Relaxed structures from a DFT study of gaseous CF; name: carbon monofluoride

They can include metastable forms and fragments. An ion may have rearranged or come apart. Learned potentials proposed many of the starting structures.

The neutral form of CF (1 C and 1 F atoms, doublet), relaxed in ωB97X-D3(BJ):
2
pbc="F F F"
C -0.441 0.127 0.442
F 0.441 -0.127 -0.442

The cation of CF (1 C and 1 F atoms, charge +1, singlet), relaxed in ωB97X-D3(BJ):
2
pbc="F F F"
C -0.378 0.129 0.419
F 0.378 -0.129 -0.419

The anion of CF (1 C and 1 F atoms, charge -1, triplet), relaxed in ωB97X-D3(BJ):
2
pbc="F F F"
C -0.517 0.111 0.481
F 0.517 -0.111 -0.481
